Relaxed point defects in Ga2SbAs (Pmc21)

Each is one defect in a periodic cell, named by the atoms that it adds and removes. Nearby atoms may have rearranged, and its site needn't be the most stable one. Unless it was free, the lattice is the bulk crystal's, which may come from another functional.

One As vacancy (As11Ga24Sb12, charge -3), loosely relaxed in r2SCAN:
47
Lattice="0 7.2009 -6.8593 0 7.2009 6.8593 12.4738 0 0" pbc="T T T"
As 2.078 6.036 -4.254
As 6.156 6.06 -4.303
As 10.476 6.064 -4.3
Sb 8.318 9.565 -4.307
Sb 0.081 9.783 -4.286
Sb 4.076 9.785 -4.275
Ga 8.313 5.003 -3.551
Ga 0.041 4.804 -3.491
Ga 4.113 4.803 -3.487
Ga 6.142 8.392 -3.364
Ga 10.488 8.389 -3.364
Ga 2.075 8.351 -3.319
As 2.087 1.066 -0.915
As 6.228 1.161 -0.889
As 10.414 1.168 -0.89
Sb 8.316 4.829 -0.898
As 6.221 8.369 -0.877
As 10.42 8.363 -0.876
Sb 0.022 11.992 -0.908
Sb 4.141 11.997 -0.913
Sb 8.323 12.04 -0.884
Sb 0.104 4.833 -0.847
Sb 4.058 4.827 -0.841
As 2.084 8.256 -0.839
Ga 0.051 2.293 -0.098
Ga 4.122 2.286 -0.085
Ga 8.319 2.286 -0.114
Ga 0.056 9.477 -0.05
Ga 8.321 9.5 -0.124
Ga 4.114 9.488 -0.049
Ga 6.201 6.074 0.057
Ga 10.433 6.067 0.057
Ga 2.085 13.262 0.149
Ga 6.19 13.285 0.066
Ga 10.45 13.291 0.067
Ga 2.075 6.078 0.652
As 6.238 6.049 2.548
As 10.39 6.056 2.547
Sb 8.31 9.66 2.532
Sb 0.19 9.395 2.603
Sb 3.962 9.389 2.602
Ga 0.278 5.364 3.227
Ga 3.857 5.367 3.209
Ga 8.316 4.924 3.308
Ga 10.403 8.352 3.447
Ga 2.076 7.36 3.465
Ga 6.216 8.344 3.451

One As vacancy (As11Ga24Sb12, charge +1), loosely relaxed in r2SCAN:
47
Lattice="0 7.2009 -6.8593 0 7.2009 6.8593 12.4738 0 0" pbc="T T T"
As 6.175 6.057 -4.297
As 10.458 6.056 -4.303
Sb 8.313 9.554 -4.287
Sb 0.039 9.728 -4.303
Sb 4.112 9.727 -4.302
As 2.079 6.041 -4.211
Ga 0.026 4.816 -3.532
Ga 4.13 4.801 -3.528
Ga 8.313 4.997 -3.524
Ga 2.076 8.37 -3.371
Ga 6.17 8.348 -3.335
Ga 10.45 8.349 -3.34
As 2.085 1.08 -0.921
As 6.259 1.184 -0.863
As 10.391 1.188 -0.86
Sb 4.257 4.764 -0.869
Sb 12.387 4.762 -0.873
Sb 8.318 4.854 -0.862
As 2.079 8.447 -0.895
As 6.239 8.393 -0.861
As 10.399 8.386 -0.864
Sb 0.023 12.025 -0.809
Sb 4.146 12.028 -0.821
Sb 8.325 12.039 -0.849
Ga 2.088 6.085 -0.499
Ga 0.03 2.24 -0.081
Ga 4.144 2.239 -0.082
Ga 8.319 2.331 -0.07
Ga 8.317 9.527 -0.083
Ga 4.173 9.487 -0.038
Ga 12.453 9.485 -0.038
Ga 10.377 6.143 0.11
Ga 6.263 6.15 0.116
Ga 6.238 13.332 0.084
Ga 10.398 13.336 0.08
Ga 2.087 13.311 0.195
As 6.251 6.077 2.579
As 10.386 6.075 2.576
Sb 0.151 9.393 2.594
Sb 4.006 9.385 2.603
Sb 8.319 9.665 2.563
Ga 8.308 4.873 3.378
Ga 0.075 5.122 3.41
Ga 4.057 5.131 3.386
Ga 2.063 7.509 3.462
Ga 6.242 8.345 3.51
Ga 10.379 8.35 3.509

One As vacancy (As11Ga24Sb12, charge -1), loosely relaxed in r2SCAN:
47
Lattice="0 7.2009 -6.8593 0 7.2009 6.8593 12.4738 0 0" pbc="T T T"
As 10.465 6.024 -4.377
Sb 0.043 9.622 -4.364
As 2.057 6.047 -4.272
Sb 8.313 9.555 -4.312
As 6.149 6.087 -4.235
Sb 4.057 9.813 -4.205
Ga 0.042 4.78 -3.564
Ga 8.31 4.989 -3.555
Ga 4.066 4.899 -3.385
Ga 10.437 8.32 -3.381
Ga 2.071 8.311 -3.261
Ga 6.145 8.411 -3.328
Sb 0.079 12.056 -1.104
As 2.128 1.104 -0.928
As 10.385 1.146 -0.93
Sb 8.239 4.824 -0.9
Sb 12.4 4.763 -0.937
As 10.413 8.383 -0.903
Sb 8.299 12.031 -0.867
As 6.221 1.182 -0.837
As 2.053 8.235 -0.754
As 6.22 8.372 -0.848
Sb 4.154 11.991 -0.803
Sb 3.976 4.881 -0.678
Ga 0.003 2.24 -0.164
Ga 8.321 2.297 -0.105
Ga 0.045 9.54 -0.108
Ga 8.316 9.503 -0.108
Ga 4.129 2.321 -0.016
Ga 10.333 6.097 0.019
Ga 4.125 9.457 -0.027
Ga 10.448 13.278 -0.019
Ga 6.172 6.103 0.117
Ga 2.079 13.296 0.126
Ga 6.205 13.314 0.134
Ga 1.755 5.996 0.585
As 10.39 6.047 2.492
Sb 8.384 9.65 2.541
As 6.268 6.061 2.598
Sb 0.263 9.354 2.55
Sb 4.175 9.538 2.621
Ga 0.227 5.109 2.888
Ga 8.333 4.888 3.342
Ga 3.962 5.361 3.442
Ga 10.476 8.33 3.429
Ga 2.445 7.636 3.46
Ga 6.325 8.341 3.52

One As vacancy (As11Ga24Sb12, charge -2, atomic moments summing to 0.6 μB), loosely relaxed in r2SCAN:
47
Lattice="0 7.2009 -6.8593 0 7.2009 6.8593 12.4738 0 0" pbc="T T T"
As 10.471 6.045 -4.332
As 2.064 6.051 -4.264
As 6.153 6.06 -4.266
Sb 8.312 9.559 -4.305
Sb 0.06 9.729 -4.331
Sb 4.078 9.782 -4.253
Ga 0.043 4.789 -3.528
Ga 8.314 4.996 -3.548
Ga 4.079 4.835 -3.442
Ga 10.467 8.358 -3.375
Ga 2.066 8.35 -3.312
Ga 6.147 8.383 -3.339
As 2.103 1.066 -0.983
Sb 0.042 12.024 -0.973
As 6.221 1.184 -0.862
As 10.405 1.172 -0.905
Sb 0.025 4.817 -0.887
Sb 8.282 4.829 -0.894
As 6.218 8.375 -0.856
As 10.417 8.377 -0.89
Sb 8.317 12.043 -0.871
Sb 4.015 4.86 -0.76
As 2.067 8.295 -0.834
Sb 4.163 11.998 -0.819
Ga 0.046 2.276 -0.142
Ga 4.101 2.297 -0.069
Ga 8.319 2.296 -0.105
Ga 0.04 9.516 -0.068
Ga 8.318 9.506 -0.113
Ga 10.384 6.088 0.043
Ga 4.12 9.478 -0.031
Ga 10.447 13.301 0.032
Ga 6.187 6.089 0.087
Ga 2.08 13.294 0.138
Ga 6.213 13.317 0.107
Ga 1.919 6.119 0.59
As 10.385 6.058 2.524
Sb 8.338 9.656 2.54
As 6.261 6.056 2.575
Sb 0.229 9.36 2.581
Sb 4.025 9.418 2.618
Ga 0.249 5.261 3.115
Ga 8.326 4.906 3.329
Ga 2.241 7.331 3.348
Ga 3.977 5.295 3.389
Ga 10.432 8.344 3.443
Ga 6.257 8.342 3.489

One As vacancy (As11Ga24Sb12, charge -4, atomic moments summing to 0.6 μB), loosely relaxed in r2SCAN:
47
Lattice="0 7.2009 -6.8593 0 7.2009 6.8593 12.4738 0 0" pbc="T T T"
As 2.077 6.017 -4.256
As 6.2 6.046 -4.303
As 10.425 6.049 -4.303
Sb 8.318 9.577 -4.297
Sb 0.045 9.715 -4.266
Sb 4.109 9.729 -4.263
Ga 0.011 4.82 -3.481
Ga 4.139 4.813 -3.485
Ga 8.313 4.944 -3.542
Ga 10.458 8.341 -3.354
Ga 6.168 8.351 -3.359
Ga 2.079 8.322 -3.339
As 2.086 1.097 -0.924
As 6.226 1.169 -0.891
As 10.416 1.177 -0.889
Sb 8.318 4.838 -0.882
As 2.086 8.284 -0.851
As 6.218 8.371 -0.87
As 10.419 8.369 -0.867
Sb 0.03 12.021 -0.936
Sb 4.137 12.025 -0.932
Sb 8.321 12.039 -0.894
Sb 4.043 4.842 -0.829
Sb 0.12 4.855 -0.825
Ga 0.058 2.301 -0.072
Ga 4.115 2.294 -0.065
Ga 8.317 2.291 -0.108
Ga 0.057 9.521 -0.059
Ga 4.111 9.525 -0.059
Ga 8.319 9.497 -0.117
Ga 6.19 6.079 0.075
Ga 10.442 6.076 0.083
Ga 2.084 13.289 0.142
Ga 6.194 13.289 0.065
Ga 10.447 13.293 0.061
Ga 2.081 6.139 0.719
Sb 8.308 9.602 2.54
As 6.185 6.014 2.561
As 10.448 6.023 2.571
Sb 3.989 9.45 2.596
Sb 0.162 9.455 2.6
Ga 0.412 5.296 3.158
Ga 3.738 5.314 3.165
Ga 8.317 4.956 3.286
Ga 2.066 7.434 3.385
Ga 6.196 8.309 3.447
Ga 10.427 8.323 3.449

One Sb vacancy (As12Ga24Sb11, charge -3), relaxed in r2SCAN:
47
Lattice="0 7.2009 -6.8593 0 7.2009 6.8593 12.4738 0 0" pbc="T T T"
Ga 12.398 9.631 -4.372
As 6.236 6.034 -4.27
As 10.446 5.982 -4.256
As 2.048 6.245 -4.249
Sb 3.871 9.48 -4.212
Sb 8.417 9.502 -4.245
Ga 0.125 4.878 -3.528
Ga 8.338 4.893 -3.501
Ga 4.056 4.963 -3.537
Ga 6.145 8.361 -3.393
Ga 10.665 8.27 -3.315
As 2.097 8.331 -1.065
Sb 4.147 4.814 -0.865
As 6.236 8.364 -0.874
Sb 0.054 11.972 -0.854
Sb 4.187 11.973 -0.883
Sb 8.362 11.988 -0.85
As 2.171 1.106 -0.845
As 6.277 1.144 -0.832
As 10.475 1.14 -0.836
Sb 0.093 4.764 -0.849
Sb 8.356 4.79 -0.84
As 10.466 8.322 -0.819
Ga 4.077 9.436 -0.076
Ga 8.356 9.439 -0.087
Ga 4.208 2.305 0.026
Ga 8.38 2.251 -0.05
Ga 0.137 9.43 -0.045
Ga 0.134 2.234 0.063
Ga 10.479 6.048 0.111
Ga 6.249 6.089 0.066
Ga 2.104 6.203 0.116
Ga 6.251 13.26 0.104
Ga 10.46 13.267 0.115
Ga 2.119 13.231 0.172
As 10.515 5.949 2.6
As 2.184 6.03 2.602
As 6.323 6.018 2.562
Sb 0.033 9.536 2.61
Sb 8.363 9.548 2.58
Sb 4.199 9.598 2.585
Ga 0.187 4.717 3.335
Ga 4.254 4.797 3.292
Ga 8.399 4.853 3.337
Ga 10.446 8.229 3.543
Ga 2.143 8.276 3.547
Ga 6.267 8.283 3.538

One Sb vacancy (As12Ga24Sb11, charge +1), loosely relaxed in r2SCAN:
47
Lattice="0 7.2009 -6.8593 0 7.2009 6.8593 12.4738 0 0" pbc="T T T"
As 6.229 6.024 -4.287
As 2.011 6.073 -4.285
As 10.451 6.07 -4.278
Sb 3.947 9.514 -4.258
Sb 8.517 9.517 -4.247
Ga 12.472 4.849 -3.536
Ga 4.112 4.942 -3.507
Ga 8.341 4.933 -3.507
Ga 6.224 8.297 -3.352
Ga 1.467 8.38 -3.392
Ga 10.951 8.364 -3.373
As 2.136 1.11 -0.857
As 10.347 1.109 -0.859
Sb 0.008 4.846 -0.855
Sb 4.172 4.829 -0.866
Sb 8.316 4.829 -0.864
As 2.042 8.366 -0.905
As 6.24 8.369 -0.871
As 10.437 8.372 -0.893
Sb 4.173 12.028 -0.863
Sb 8.306 12.032 -0.86
As 6.245 1.186 -0.833
Sb 12.472 11.962 -0.829
Ga 0.006 2.264 -0.545
Ga 4.15 9.504 -0.11
Ga 8.325 9.507 -0.114
Ga 4.171 2.329 -0.034
Ga 8.317 2.329 -0.026
Ga 0.01 9.431 -0.016
Ga 2.099 6.115 0.059
Ga 6.243 6.119 0.092
Ga 10.388 6.114 0.054
Ga 2.077 13.251 0.112
Ga 6.237 13.321 0.104
Ga 10.399 13.253 0.117
As 2.108 5.99 2.534
As 10.381 5.994 2.529
Sb 8.323 9.585 2.54
As 6.241 6.029 2.572
Sb 12.468 9.527 2.604
Sb 4.137 9.589 2.551
Ga 4.182 4.839 3.344
Ga 8.302 4.846 3.345
Ga 0.006 5.188 3.461
Ga 2.093 8.268 3.515
Ga 6.229 8.313 3.528
Ga 10.368 8.273 3.512

One Sb vacancy (As12Ga24Sb11, charge -1), relaxed in r2SCAN:
47
Lattice="0 7.2009 -6.8593 0 7.2009 6.8593 12.4738 0 0" pbc="T T T"
As 6.238 6.031 -4.32
As 2.015 6.052 -4.338
As 10.476 6.059 -4.346
Sb 3.917 9.507 -4.288
Sb 8.564 9.499 -4.278
Ga 0.008 4.839 -3.508
Ga 4.12 4.938 -3.523
Ga 8.359 4.944 -3.528
Ga 1.383 8.314 -3.386
Ga 6.223 8.322 -3.387
Ga 11.104 8.331 -3.427
As 6.24 1.195 -0.853
Sb 4.141 4.823 -0.873
Sb 8.341 4.828 -0.879
As 2.058 8.371 -0.917
As 6.241 8.376 -0.893
As 10.445 8.38 -0.943
Sb 4.158 12.029 -0.89
Sb 8.314 12.028 -0.902
Sb 12.47 11.969 -0.88
As 2.004 1.202 -0.804
As 10.445 1.196 -0.839
Sb 0.002 4.706 -0.843
Ga 4.115 2.278 -0.084
Ga 8.356 2.284 -0.076
Ga 4.137 9.496 -0.11
Ga 8.348 9.495 -0.135
Ga 2.02 6.117 0.02
Ga 6.239 6.101 0.044
Ga 10.462 6.127 -0.004
Ga 0.01 9.443 -0.034
Ga 2.076 13.317 0.043
Ga 10.388 13.321 0.035
Ga 6.236 13.316 0.058
Ga 12.423 2.288 0.567
As 2.102 6.026 2.522
As 6.238 6.023 2.537
As 10.371 6.034 2.496
Sb 8.348 9.577 2.533
Sb 12.47 9.537 2.579
Sb 4.113 9.568 2.562
Ga 4.162 4.834 3.311
Ga 8.314 4.835 3.295
Ga 12.468 5.13 3.381
Ga 6.236 8.311 3.506
Ga 2.051 8.286 3.594
Ga 10.402 8.291 3.562

One Sb vacancy (As12Ga24Sb11, charge -2, atomic moments summing to 0.6 μB), relaxed in r2SCAN:
47
Lattice="0 7.2009 -6.8593 0 7.2009 6.8593 12.4738 0 0" pbc="T T T"
Ga 12.407 9.637 -4.38
As 6.259 6.021 -4.271
As 10.458 5.999 -4.262
As 2.095 6.238 -4.264
Sb 3.863 9.461 -4.228
Sb 8.389 9.511 -4.248
Ga 0.118 4.92 -3.501
Ga 8.354 4.891 -3.49
Ga 4.089 4.954 -3.523
Ga 6.125 8.334 -3.372
Ga 10.625 8.289 -3.308
As 2.101 8.324 -1.093
As 2.164 1.104 -0.862
Sb 4.158 4.805 -0.853
As 6.235 8.356 -0.866
Sb 4.196 11.962 -0.868
As 6.279 1.14 -0.831
As 10.477 1.144 -0.838
Sb 0.102 4.763 -0.839
Sb 8.37 4.794 -0.836
As 10.473 8.331 -0.819
Sb 0.06 11.975 -0.845
Sb 8.37 11.985 -0.849
Ga 8.381 2.252 -0.051
Ga 0.153 9.424 -0.055
Ga 4.079 9.416 -0.078
Ga 8.359 9.437 -0.085
Ga 4.202 2.281 0.007
Ga 0.135 2.215 0.058
Ga 6.26 6.078 0.07
Ga 10.491 6.052 0.107
Ga 2.117 6.197 0.105
Ga 6.266 13.254 0.103
Ga 10.464 13.267 0.111
Ga 2.136 13.233 0.157
As 2.16 6.033 2.587
As 6.294 5.997 2.562
As 10.51 5.967 2.596
Sb 8.353 9.54 2.58
Sb 0.041 9.567 2.597
Sb 4.187 9.586 2.579
Ga 4.207 4.817 3.325
Ga 8.387 4.865 3.343
Ga 0.155 4.748 3.352
Ga 2.125 8.285 3.542
Ga 6.25 8.273 3.541
Ga 10.449 8.256 3.543

One Ga vacancy (As12Ga23Sb12, charge -3), relaxed in r2SCAN:
47
Lattice="0 7.2009 -6.8593 0 7.2009 6.8593 12.4738 0 0" pbc="T T T"
As 2.053 6.03 -4.308
As 6.24 6.041 -4.304
As 10.427 6.033 -4.306
Sb 4.13 9.578 -4.3
Sb 8.342 9.58 -4.295
Sb 12.472 9.575 -4.237
Ga 0.002 4.769 -3.5
Ga 4.14 4.898 -3.542
Ga 8.34 4.899 -3.542
Ga 6.236 8.318 -3.355
Ga 2.089 8.258 -3.241
Ga 10.385 8.261 -3.236
As 2.074 1.192 -0.865
As 6.243 1.157 -0.874
As 10.406 1.187 -0.857
Sb 4.141 4.833 -0.879
Sb 8.335 4.831 -0.879
As 6.245 8.391 -0.873
Sb 12.471 4.868 -0.832
As 1.959 8.485 -0.803
As 10.536 8.488 -0.798
Sb 0.002 11.778 -0.768
Sb 4.123 12.02 -0.848
Sb 8.35 12.019 -0.843
Ga 4.16 2.309 -0.094
Ga 8.324 2.31 -0.087
Ga 4.106 9.434 -0.146
Ga 8.384 9.433 -0.141
Ga 0.004 2.343 -0.036
Ga 1.961 13.3 0.04
Ga 10.515 13.297 0.044
Ga 6.238 6.111 0.053
Ga 2.092 6.217 0.057
Ga 10.379 6.22 0.06
Ga 6.237 13.28 0.064
Sb 12.468 9.569 2.272
Sb 4.126 9.564 2.537
Sb 8.341 9.567 2.541
As 6.243 6.038 2.553
As 2.075 6.065 2.559
As 10.405 6.063 2.562
Ga 4.143 4.918 3.353
Ga 8.34 4.919 3.359
Ga 0.005 4.929 3.463
Ga 6.235 8.321 3.494
Ga 1.96 8.36 3.498
Ga 10.506 8.359 3.505

One Ga vacancy (As12Ga23Sb12, charge -2, atomic moments summing to 0.6 μB), relaxed in r2SCAN:
47
Lattice="0 7.2009 -6.8593 0 7.2009 6.8593 12.4738 0 0" pbc="T T T"
As 2.058 6.029 -4.289
As 6.237 6.044 -4.3
As 10.418 6.036 -4.287
Sb 0 9.549 -4.252
Sb 4.131 9.584 -4.303
Sb 8.337 9.584 -4.301
Ga 12.472 4.78 -3.496
Ga 4.145 4.897 -3.534
Ga 8.332 4.903 -3.535
Ga 6.234 8.321 -3.354
Ga 2.1 8.271 -3.244
Ga 10.373 8.278 -3.241
As 2.057 1.162 -0.873
As 6.247 1.172 -0.874
As 10.43 1.161 -0.869
Sb 4.117 4.838 -0.874
Sb 8.358 4.839 -0.875
As 6.249 8.366 -0.874
Sb 4.155 12.004 -0.855
Sb 8.318 12.005 -0.852
Sb -0.001 4.865 -0.836
As 1.957 8.513 -0.81
As 10.544 8.515 -0.806
Sb -0.001 11.846 -0.799
Ga 4.149 2.295 -0.092
Ga 8.349 2.296 -0.088
Ga 4.123 9.417 -0.138
Ga 8.374 9.419 -0.135
Ga 0.009 2.324 -0.039
Ga 6.239 6.085 0.056
Ga 2.073 6.224 0.07
Ga 10.403 6.225 0.072
Ga 2.028 13.266 0.078
Ga 6.237 13.297 0.076
Ga 10.447 13.267 0.08
Sb 12.464 9.588 2.25
Sb 4.128 9.562 2.54
Sb 8.332 9.569 2.542
As 6.243 6.042 2.551
As 2.071 6.076 2.568
As 10.409 6.071 2.57
Ga 4.146 4.926 3.348
Ga 0.003 4.9 3.41
Ga 8.333 4.924 3.352
Ga 6.232 8.321 3.499
Ga 1.952 8.38 3.491
Ga 10.5 8.378 3.494

One interstitial As atom (As13Ga24Sb12, charge +1), loosely relaxed in r2SCAN:
49
Lattice="0 7.2009 -6.8593 0 7.2009 6.8593 12.4738 0 0" pbc="T T T"
As 2.161 6.085 -4.294
As 6.327 6.132 -4.301
Sb 8.312 9.611 -4.262
Sb 4.141 9.659 -4.292
As 10.426 5.948 -4.244
Sb 12.279 9.378 -4.233
Ga 4.288 4.984 -3.581
Ga 0.12 4.919 -3.495
Ga 8.321 4.883 -3.493
Ga 2.047 8.373 -3.386
Ga 10.235 8.151 -3.264
Ga 6.224 8.368 -3.311
Sb 4.321 4.853 -0.956
As 6.247 1.242 -0.852
Sb 8.387 4.863 -0.852
As 2.08 8.621 -0.933
Sb 0.031 12.102 -0.893
Sb 4.223 12.132 -0.866
As 10.363 1.198 -0.83
As 2.07 1.258 -0.814
As 6.243 8.42 -0.84
As 10.362 8.42 -0.819
Sb 8.355 12.071 -0.829
Sb 0.078 4.914 -0.697
Ga 2.408 6.386 -0.155
Ga 4.168 2.366 -0.067
Ga 4.211 9.618 -0.068
Ga 12.425 9.597 -0.071
Ga 12.416 2.303 -0.022
Ga 8.312 2.359 -0.046
Ga 8.297 9.564 -0.045
Ga 6.332 6.163 0.109
Ga 10.409 6.185 0.139
Ga 10.43 13.341 0.127
Ga 2.117 13.376 0.069
Ga 6.3 13.4 0.093
As 1.547 4.63 1.75
As 2.907 6.567 2.295
As 6.445 6.074 2.579
As 10.36 6.116 2.585
Sb 8.303 9.591 2.588
Sb 12.46 9.594 2.59
Sb 4.208 9.676 2.572
Ga 12.187 4.746 3.348
Ga 8.414 4.913 3.398
Ga 4.447 4.959 3.366
Ga 6.249 8.321 3.538
Ga 10.377 8.351 3.574
Ga 2.092 8.468 3.585

One interstitial As atom (As13Ga24Sb12, charge +3), loosely relaxed in r2SCAN:
49
Lattice="0 7.2009 -6.8593 0 7.2009 6.8593 12.4738 0 0" pbc="T T T"
As 2.044 6.007 -4.269
As 6.254 6.004 -4.275
As 10.384 6.007 -4.286
Sb 0.013 9.588 -4.324
Sb 4.146 9.573 -4.312
Sb 8.268 9.593 -4.317
Ga 4.137 4.905 -3.502
Ga 8.338 4.852 -3.538
Ga 12.429 4.853 -3.516
Ga 10.378 8.277 -3.378
Ga 2.134 8.231 -3.291
Ga 6.129 8.221 -3.295
As 2.162 1.109 -0.898
As 6.121 1.103 -0.905
Sb 4.127 4.83 -0.873
As 2.045 8.375 -0.851
As 6.222 8.361 -0.858
As 10.368 8.56 -0.938
Sb 12.466 12.074 -0.85
As 10.385 1.22 -0.806
Sb 8.29 4.82 -0.838
Sb 12.466 4.824 -0.834
Sb 4.144 11.995 -0.848
Sb 8.294 12.068 -0.841
Ga 0.162 2.225 -0.118
Ga 8.134 2.207 -0.125
Ga 4.143 2.324 -0.086
Ga 4.146 9.495 -0.092
Ga 0.007 9.562 -0.096
Ga 8.255 9.553 -0.095
Ga 10.388 6.36 -0.015
Ga 2.087 6.129 0.122
Ga 6.19 6.115 0.122
Ga 2.086 13.28 0.113
Ga 6.198 13.281 0.106
Ga 10.384 13.311 0.109
As 10.335 3.776 1.093
As 10.385 5.968 2.49
Sb 0.024 9.535 2.546
Sb 8.257 9.535 2.546
Sb 4.141 9.605 2.539
As 2.121 6.041 2.57
As 6.178 6.035 2.566
Ga 0.077 4.942 3.38
Ga 4.147 4.879 3.378
Ga 8.215 4.949 3.395
Ga 2.118 8.289 3.504
Ga 6.165 8.287 3.499
Ga 10.38 8.466 3.577

One interstitial As atom (As13Ga24Sb12, charge -1), loosely relaxed in r2SCAN:
49
Lattice="0 7.2009 -6.8593 0 7.2009 6.8593 12.4738 0 0" pbc="T T T"
As 2.093 6.035 -4.336
As 10.362 6.076 -4.289
As 6.116 6.173 -4.251
Sb 12.465 9.507 -4.311
Sb 4.068 9.619 -4.261
Sb 8.239 9.63 -4.255
Ga 0.021 4.845 -3.698
Ga 4.126 4.906 -3.477
Ga 8.199 5.116 -3.472
Ga 10.331 8.34 -3.38
Ga 2.047 8.246 -3.314
Ga 6.144 8.391 -3.276
Sb 0.231 4.688 -1.104
As 2.065 1.116 -0.869
As 10.365 8.308 -0.93
Sb 12.425 12.004 -0.868
As 6.197 1.149 -0.831
Sb 4.21 4.809 -0.833
Sb 8.33 4.835 -0.833
As 2.052 8.33 -0.835
As 6.21 8.358 -0.793
Sb 4.149 11.982 -0.835
Sb 8.268 11.98 -0.778
As 10.341 1.198 -0.747
Ga 10.628 5.938 -0.234
Ga 0.013 2.274 -0.09
Ga 4.122 2.284 -0.056
Ga 12.404 9.453 -0.095
Ga 8.243 2.322 -0.034
Ga 8.316 9.439 0.011
Ga 4.123 9.479 -0.032
Ga 2.109 6.069 0.125
Ga 2.07 13.269 0.059
Ga 6.194 13.305 0.141
Ga 10.341 13.307 0.095
Ga 6.269 6.107 0.181
As 11.515 6.37 1.958
As 9.186 6.705 2.374
As 2.13 6.024 2.6
As 6.087 6.051 2.642
Sb 12.284 9.5 2.551
Sb 4.041 9.59 2.606
Sb 8.088 9.857 2.625
Ga 0.121 4.777 3.351
Ga 4.102 4.919 3.396
Ga 8.123 4.907 3.487
Ga 1.954 8.294 3.509
Ga 6.136 8.331 3.544
Ga 10.06 8.53 3.698

One interstitial As atom (As13Ga24Sb12, charge -3), loosely relaxed in r2SCAN:
49
Lattice="0 7.2009 -6.8593 0 7.2009 6.8593 12.4738 0 0" pbc="T T T"
Sb 8.308 9.702 -4.396
As 10.427 6.15 -4.338
As 6.194 6.191 -4.326
Sb 0.084 9.556 -4.31
Sb 4.029 9.618 -4.312
As 2.082 5.947 -4.239
Ga 8.296 5.082 -3.598
Ga 4.228 4.92 -3.506
Ga 12.414 4.887 -3.506
Ga 10.395 8.427 -3.394
Ga 6.189 8.475 -3.407
Ga 2.074 8.185 -3.325
Sb 8.339 4.753 -0.968
Sb 8.317 12.005 -0.977
As 6.175 1.125 -0.889
As 10.43 1.1 -0.922
As 2.083 1.193 -0.868
Sb 12.43 4.84 -0.863
Sb 4.243 4.861 -0.851
As 2.077 8.325 -0.855
As 10.437 8.35 -0.921
As 6.196 8.394 -0.935
Sb 0.091 12 -0.782
Sb 4.08 12.009 -0.793
Ga 8.31 2.24 -0.198
Ga 4.139 2.34 -0.096
Ga 12.471 2.31 -0.113
Ga 0.005 9.472 -0.096
Ga 4.139 9.486 -0.1
Ga 8.32 9.424 -0.015
Ga 6.24 13.266 0.037
Ga 10.395 13.262 0.033
Ga 2.091 6.054 0.065
Ga 10.347 6.085 0.228
Ga 6.346 6.157 0.208
Ga 2.088 13.365 0.171
As 8.372 7.017 1.41
As 2.079 6.14 2.548
Sb 4.186 9.606 2.556
Sb 12.387 9.558 2.555
As 10.757 5.771 2.716
As 5.934 5.894 2.707
Sb 8.301 9.723 2.67
Ga 8.329 5.1 3.155
Ga 10.356 8.103 3.441
Ga 0.304 4.81 3.479
Ga 3.922 4.891 3.469
Ga 6.202 8.212 3.491
Ga 2.063 8.387 3.509

One interstitial As atom (As13Ga24Sb12, charge +2, atomic moments summing to 0.6 μB), loosely relaxed in r2SCAN:
49
Lattice="0 7.2009 -6.8593 0 7.2009 6.8593 12.4738 0 0" pbc="T T T"
As 2.062 6.036 -4.281
As 6.253 6.024 -4.277
As 10.393 6.034 -4.287
Sb 0.005 9.607 -4.317
Sb 4.148 9.608 -4.314
Sb 8.274 9.615 -4.303
Ga 4.144 4.914 -3.514
Ga 8.345 4.874 -3.54
Ga 12.45 4.887 -3.515
Ga 6.124 8.24 -3.305
Ga 2.132 8.26 -3.305
Ga 10.381 8.297 -3.348
As 2.136 1.123 -0.899
As 6.129 1.109 -0.901
As 10.381 1.134 -0.856
Sb 4.126 4.828 -0.876
As 2.044 8.36 -0.853
As 6.224 8.354 -0.859
As 10.37 8.5 -0.896
Sb 0.003 12.047 -0.862
Sb 8.285 12.046 -0.855
Sb 8.295 4.808 -0.841
Sb 12.451 4.814 -0.833
Sb 4.139 11.995 -0.849
Ga 0.083 2.204 -0.131
Ga 8.195 2.17 -0.144
Ga 4.135 2.319 -0.095
Ga 0.004 9.545 -0.079
Ga 4.142 9.486 -0.091
Ga 8.265 9.542 -0.081
Ga 2.075 6.112 0.122
Ga 6.194 6.102 0.126
Ga 10.382 6.296 0.087
Ga 2.081 13.291 0.102
Ga 6.202 13.279 0.102
Ga 10.385 13.273 0.096
As 10.3 3.645 1.02
Sb 4.142 9.606 2.542
As 2.098 6.054 2.577
As 6.202 6.052 2.574
As 10.387 6.096 2.576
Sb 0.004 9.584 2.565
Sb 8.291 9.571 2.565
Ga 4.15 4.915 3.375
Ga 0.023 4.963 3.363
Ga 8.275 4.979 3.376
Ga 2.093 8.312 3.496
Ga 6.195 8.314 3.493
Ga 10.391 8.376 3.537

One interstitial As atom (As13Ga24Sb12, charge -2, atomic moments summing to 0.6 μB), loosely relaxed in r2SCAN:
49
Lattice="0 7.2009 -6.8593 0 7.2009 6.8593 12.4738 0 0" pbc="T T T"
Sb 8.307 9.676 -4.366
As 6.23 6.11 -4.324
As 10.408 6.087 -4.319
Sb 0.078 9.567 -4.296
Sb 4.048 9.591 -4.315
As 2.08 5.971 -4.244
Ga 4.211 4.9 -3.52
Ga 12.44 4.889 -3.503
Ga 8.316 4.985 -3.541
Ga 6.194 8.416 -3.428
Ga 10.402 8.388 -3.417
Ga 2.077 8.203 -3.316
As 6.14 8.428 -0.967
Sb 8.321 12.014 -0.979
As 6.186 1.13 -0.865
As 10.445 1.125 -0.851
As 2.08 1.207 -0.865
Sb 8.339 4.759 -0.911
Sb 12.445 4.846 -0.86
Sb 4.203 4.854 -0.872
As 10.469 8.419 -0.949
As 2.068 8.333 -0.85
Sb 0.089 12.031 -0.775
Sb 4.081 12.03 -0.785
Ga 8.314 2.241 -0.15
Ga 0.014 2.331 -0.078
Ga 4.144 2.341 -0.094
Ga 8.301 9.43 -0.096
Ga 0.03 9.512 -0.095
Ga 4.104 9.512 -0.102
Ga 6.249 13.263 0.049
Ga 2.086 6.07 0.09
Ga 10.394 13.259 0.057
Ga 6.243 6.187 0.157
Ga 10.41 6.18 0.175
Ga 2.091 13.39 0.169
As 8.316 7.035 1.213
As 2.072 6.085 2.573
Sb 4.183 9.583 2.555
Sb 8.322 9.558 2.645
Sb 12.449 9.575 2.561
As 5.956 5.89 2.671
As 10.683 5.882 2.688
Ga 8.32 5.091 3.148
Ga 0.207 4.834 3.478
Ga 3.961 4.856 3.471
Ga 6.179 8.187 3.525
Ga 10.457 8.18 3.54
Ga 2.083 8.342 3.516
